Relaxed surfaces of Y5Zr3N8 (R-3m)

Miller indices refer to the conventional cell with roughly a = 6.8 Å, c = 16.6 Å. A slab's termination, or an adsorbate's site, needn't be the most stable one. Unless it was free, the lattice is the bulk crystal's, which may come from another functional.

A (01-12) slab with O added as an adsorbate (16 N, 1 O, 10 Y and 6 Zr atoms), relaxed in RPBE with the first 16 atoms held:
33
Lattice="6.7739 0 0 0 6.7998 0 0 0 22.6266" pbc="T T F"
Y 0 0.075 6.482
N 1.626 1.844 6.486
N 5.148 1.844 6.486
Y 3.387 3.474 6.481
Y 3.387 0.059 6.572
N 1.637 5.118 6.571
N 5.137 5.118 6.571
Zr 0 3.48 6.683
N 0 3.548 8.81
Y 1.693 1.764 8.869
Y 5.08 1.764 8.869
N 3.387 3.563 8.869
Zr 1.693 5.164 8.869
Zr 5.08 5.164 8.869
N 0 6.766 8.869
N 3.387 6.781 8.928
N 1.762 5.203 11.209
N 5.012 5.203 11.209
Y 0 3.518 11.308
Y 3.387 3.492 11.285
Y 0 6.789 11.324
Zr 3.387 6.763 11.277
N 1.699 1.713 11.372
N 5.075 1.712 11.372
N 3.387 0.223 13.431
Zr 1.702 1.732 13.493
Zr 5.071 1.731 13.493
N 3.386 3.168 13.564
N -0.001 0.171 13.727
N 0 3.291 13.705
Y 1.819 5.137 14.115
Y 4.957 5.137 14.114
O 3.388 5.18 15.483

A (01-12) slab with O added as an adsorbate (16 N, 1 O, 10 Y and 6 Zr atoms), relaxed in RPBE with the first 16 atoms held:
33
Lattice="6.7739 0 0 0 6.7998 0 0 0 22.6266" pbc="T T F"
N 3.387 0.143 6.513
N 0 0.154 6.461
N 0 3.322 6.456
N 3.387 3.32 6.461
Y 1.699 5.148 6.507
Y 5.075 5.148 6.507
Zr 1.699 1.735 6.636
Zr 5.074 1.735 6.636
N 1.743 1.702 8.789
N 5.031 1.702 8.789
Y 0 0.052 8.858
Zr 3.387 0.052 8.858
Y 0 3.451 8.858
Y 3.387 3.451 8.858
N 1.743 5.201 8.928
N 5.031 5.201 8.928
N 3.387 6.761 11.246
N 0 0.013 11.3
Y 1.742 1.749 11.328
Y 5.032 1.749 11.328
N 0 3.496 11.325
N 3.387 3.583 11.263
Zr 1.752 5.173 11.302
Zr 5.022 5.173 11.302
Zr 0 3.468 13.447
N 1.522 5.088 13.394
N 5.252 5.088 13.394
Y 0 0.081 13.687
N 1.606 1.86 13.683
N 5.168 1.86 13.683
Y 3.387 6.798 14.005
Y 3.387 3.638 14.065
O 3.387 5.308 15.423

A (01-12) slab with O added as an adsorbate (16 N, 1 O, 10 Y and 6 Zr atoms), relaxed in RPBE with the first 16 atoms held:
33
Lattice="6.7739 0 0 0 6.7998 0 0 0 22.6266" pbc="T T F"
N 3.387 0.143 6.513
N 0 0.154 6.461
N 0 3.322 6.456
N 3.387 3.32 6.461
Y 1.699 5.148 6.507
Y 5.075 5.148 6.507
Zr 1.699 1.735 6.636
Zr 5.074 1.735 6.636
N 1.743 1.702 8.789
N 5.031 1.702 8.789
Y 0 0.052 8.858
Zr 3.387 0.052 8.858
Y 0 3.451 8.858
Y 3.387 3.451 8.858
N 1.743 5.201 8.928
N 5.031 5.201 8.928
N 3.387 0.021 11.22
Y 1.666 1.757 11.311
Y 5.107 1.758 11.312
N 0 3.547 11.34
N 3.387 3.529 11.311
Zr 1.666 5.165 11.303
Zr 5.107 5.166 11.302
N 0 6.744 11.297
N 1.816 5.225 13.39
N 4.958 5.225 13.389
Y 3.387 0.111 13.597
N 1.627 1.833 13.695
N 5.148 1.833 13.696
Y 3.387 3.516 13.698
Zr 0 3.384 13.796
Y 0 6.597 13.972
O 0 4.61 15.281

A (01-12) slab (16 N, 10 Y and 6 Zr atoms), relaxed in RPBE with the first 16 atoms held:
32
Lattice="6.7739 0 0 0 6.7998 0 0 0 22.6266" pbc="T T F"
Y 0 0.075 6.482
N 1.626 1.844 6.486
N 5.148 1.844 6.486
Y 3.387 3.474 6.481
Y 3.387 0.059 6.572
N 1.637 5.118 6.571
N 5.137 5.118 6.571
Zr 0 3.48 6.683
N 0 3.548 8.81
Y 1.693 1.764 8.869
Y 5.08 1.764 8.869
N 3.387 3.563 8.869
Zr 1.693 5.164 8.869
Zr 5.08 5.164 8.869
N 0 6.766 8.869
N 3.387 6.781 8.928
Y 0 3.495 11.248
Zr 3.387 6.79 11.247
Y 0 0.031 11.251
Y 3.387 3.471 11.252
N 1.743 5.196 11.293
N 5.031 5.196 11.293
N 1.731 1.709 11.397
N 5.043 1.709 11.397
Zr 1.698 1.735 13.5
Zr 5.075 1.735 13.5
N 3.387 0.142 13.622
N 0 0.152 13.68
N 0 3.32 13.674
N 3.387 3.318 13.68
Y 1.699 5.147 13.657
Y 5.075 5.147 13.657
